Relaxed structures from a DFT study of the bcc Mo(110) / 9 atomic planes of O-terminated monoclinic MoO2(010) / hcp Ru(0001) junction

They can include metastable forms and reference structures, such as a clean host or a free molecule. Learned potentials proposed many of the starting structures, and made any amorphous part.

One of the parted halves (Ru135), relaxed in r2SCAN with the first 54 atoms held:
135
Lattice="11.5232 0 0 -3.6786 14.4293 0 0 0 41" pbc="T T F"
Ru 7.472 0.165 31.359
Ru 0.507 0.699 31.359
Ru 5.066 1.234 31.359
Ru 9.624 1.768 31.359
Ru 2.659 2.302 31.359
Ru 7.218 2.837 31.359
Ru 0.253 3.371 31.359
Ru 4.811 3.906 31.359
Ru 9.37 4.44 31.359
Ru 2.405 4.974 31.359
Ru 6.963 5.509 31.359
Ru -0.002 6.043 31.359
Ru 4.557 6.578 31.359
Ru 9.115 7.112 31.359
Ru 2.15 7.647 31.359
Ru 6.709 8.181 31.359
Ru -0.256 8.715 31.359
Ru 4.302 9.25 31.359
Ru 8.861 9.784 31.359
Ru 1.896 10.319 31.359
Ru 6.454 10.853 31.359
Ru -0.51 11.388 31.359
Ru 4.048 11.922 31.359
Ru -2.917 12.456 31.359
Ru 1.642 12.991 31.359
Ru 6.2 13.525 31.359
Ru -0.765 14.06 31.359
Ru 10.507 0.512 33.506
Ru 3.542 1.046 33.506
Ru 8.1 1.58 33.506
Ru 1.136 2.115 33.506
Ru 5.694 2.649 33.506
Ru 10.252 3.184 33.506
Ru 3.288 3.718 33.506
Ru 7.846 4.252 33.506
Ru 0.881 4.787 33.506
Ru 5.44 5.321 33.506
Ru 9.998 5.856 33.506
Ru 3.033 6.39 33.506
Ru 7.592 6.925 33.506
Ru 0.627 7.459 33.506
Ru 5.185 7.993 33.506
Ru -1.78 8.528 33.506
Ru 2.779 9.062 33.506
Ru 7.337 9.597 33.506
Ru 0.372 10.131 33.506
Ru 4.931 10.665 33.506
Ru -2.034 11.2 33.506
Ru 2.524 11.734 33.506
Ru 7.083 12.269 33.506
Ru 0.118 12.803 33.506
Ru 4.676 13.338 33.506
Ru -2.288 13.872 33.506
Ru 2.27 14.406 33.506
Ru 10.502 0.502 24.979
Ru 3.538 1.036 24.979
Ru 8.096 1.571 24.979
Ru 1.131 2.104 24.979
Ru 5.69 2.639 24.979
Ru 10.248 3.173 24.979
Ru 3.283 3.707 24.979
Ru 7.841 4.242 24.979
Ru 0.877 4.778 24.979
Ru 5.435 5.311 24.979
Ru 9.993 5.845 24.979
Ru 3.029 6.381 24.979
Ru 7.587 6.915 24.979
Ru 0.622 7.448 24.979
Ru 5.181 7.983 24.979
Ru -1.784 8.518 24.979
Ru 2.774 9.052 24.979
Ru 7.332 9.586 24.979
Ru 0.369 10.122 24.979
Ru 4.927 10.656 24.979
Ru -2.039 11.189 24.978
Ru 2.52 11.724 24.979
Ru 7.079 12.259 24.979
Ru 0.112 12.793 24.979
Ru 4.671 13.327 24.979
Ru -2.293 13.862 24.979
Ru 2.266 14.396 24.98
Ru 7.471 0.162 27.05
Ru 0.506 0.696 27.051
Ru 5.065 1.231 27.051
Ru 9.623 1.765 27.051
Ru 2.658 2.299 27.05
Ru 7.217 2.834 27.051
Ru 0.252 3.369 27.051
Ru 4.81 3.902 27.051
Ru 9.369 4.437 27.051
Ru 2.404 4.972 27.051
Ru 6.963 5.506 27.051
Ru -0.002 6.04 27.051
Ru 4.556 6.575 27.051
Ru 9.114 7.11 27.05
Ru 2.149 7.644 27.05
Ru 6.708 8.178 27.051
Ru -0.257 8.713 27.051
Ru 4.302 9.247 27.05
Ru 8.86 9.781 27.05
Ru 1.895 10.316 27.051
Ru 6.454 10.85 27.051
Ru -0.511 11.385 27.05
Ru 4.047 11.919 27.051
Ru -2.918 12.453 27.051
Ru 1.64 12.988 27.05
Ru 6.199 13.522 27.051
Ru -0.766 14.057 27.051
Ru 10.506 0.511 29.213
Ru 3.541 1.045 29.213
Ru 8.099 1.579 29.213
Ru 1.135 2.114 29.213
Ru 5.693 2.648 29.213
Ru 10.251 3.183 29.213
Ru 3.287 3.717 29.213
Ru 7.845 4.252 29.213
Ru 0.88 4.786 29.213
Ru 5.439 5.32 29.213
Ru 9.997 5.855 29.213
Ru 3.032 6.389 29.213
Ru 7.59 6.924 29.213
Ru 0.626 7.458 29.213
Ru 5.184 7.992 29.213
Ru -1.781 8.527 29.213
Ru 2.778 9.061 29.213
Ru 7.336 9.596 29.213
Ru 0.371 10.13 29.213
Ru 4.93 10.665 29.213
Ru -2.035 11.199 29.213
Ru 2.523 11.733 29.213
Ru 7.082 12.268 29.213
Ru 0.117 12.802 29.213
Ru 4.675 13.337 29.213
Ru -2.29 13.871 29.213
Ru 2.269 14.405 29.213
